Relaxed point defects in MnTiScO4 (Imma)

Each is one defect in a periodic cell, named by the atoms that it adds and removes. Nearby atoms may have rearranged, and its site needn't be the most stable one. Unless it was free, the lattice is the bulk crystal's, which may come from another functional.

One O vacancy (Mn12O47Sc12Ti12), relaxed in r2SCAN:
83
Lattice="0 6.0197 -8.6623 0 -12.1045 -0.0449 -9.386 -2.9773 13.016" pbc="T T T"
Mn -0.003 1.486 -7.635
Sc -1.547 -1.519 -6.473
O -0.008 -6.186 -6.359
Sc -1.569 4.473 -6.442
O -1.42 -7.571 -4.421
Ti -0.002 -6.051 -4.362
Ti 0 -3.071 -4.351
O -1.405 -1.487 -4.401
O -1.406 -4.503 -4.29
Ti 0 0.044 -4.341
O -1.44 1.538 -4.264
Ti -0.018 2.943 -4.321
Mn -3.148 -7.605 -3.324
Mn -3.162 -1.476 -3.317
O -0.006 -5.953 -2.362
O -0.008 -9.206 -2.304
O -0.015 -3.152 -2.288
Sc -1.583 -4.549 -2.164
O -3.135 -5.954 -2.098
Sc -4.671 1.511 -2.129
Sc -1.562 1.493 -2.119
O -3.136 -3.116 -2.026
O -3.122 0.108 -2.037
O -3.116 2.923 -1.961
Mn -0.004 -1.526 -1.082
O -1.701 -10.574 -0.084
O -4.511 -4.59 -0.099
O -1.725 -4.517 -0.09
Ti -3.107 -9.051 -0.013
O -4.562 -7.588 0.032
Ti -3.132 -6.085 -0.019
Ti -3.134 -3.004 -0.01
O -4.581 -1.532 0.043
Ti -3.113 -0.049 0.019
O -4.504 1.467 -0.041
O -1.704 -7.505 0.055
O -1.71 -1.478 0.081
Mn -6.247 -4.515 1.021
Mn -6.259 1.532 1.057
O -3.113 -8.952 1.982
O -3.151 -2.937 1.989
Sc -4.685 -7.546 2.122
O -3.117 -6.141 2.053
Sc -4.698 -1.495 2.124
O -3.116 -0.13 2.082
O -6.249 -8.952 2.232
Sc -7.808 -7.544 2.166
O -6.265 -2.89 2.247
O -6.24 -6.129 2.291
O -6.263 -0.082 2.336
Mn -3.126 -10.591 3.227
Mn -3.339 -4.555 3.351
O -4.89 -7.632 4.238
Ti -6.266 -9.091 4.296
O -7.643 -7.511 4.25
Ti -6.18 -5.954 4.287
Ti -6.211 -3.049 4.3
O -4.869 -1.569 4.251
O -7.679 -1.515 4.255
Ti -6.27 0.009 4.341
O -4.828 -10.604 4.352
O -7.634 -4.479 4.381
O -7.671 1.563 4.422
Mn -9.353 -7.541 5.377
O -6.257 -11.983 6.286
O -6.216 -5.909 6.296
Sc -4.691 -10.559 6.441
O -6.275 -9.196 6.376
O -6.236 -3.124 6.375
Sc -7.83 -10.577 6.493
Sc -7.802 -4.512 6.501
O -9.363 -5.89 6.584
O -9.377 0.128 6.624
O -9.365 -3.091 6.674
Mn -6.272 -7.543 7.553
Mn -6.256 -1.497 7.597
O -8.004 -10.61 8.584
O -7.996 -4.54 8.598
O -7.951 -7.547 8.715
O -7.931 -1.501 8.749
O -9.376 -2.876 10.683
Sc -7.829 -7.515 10.824
Mn -9.377 -10.551 11.915
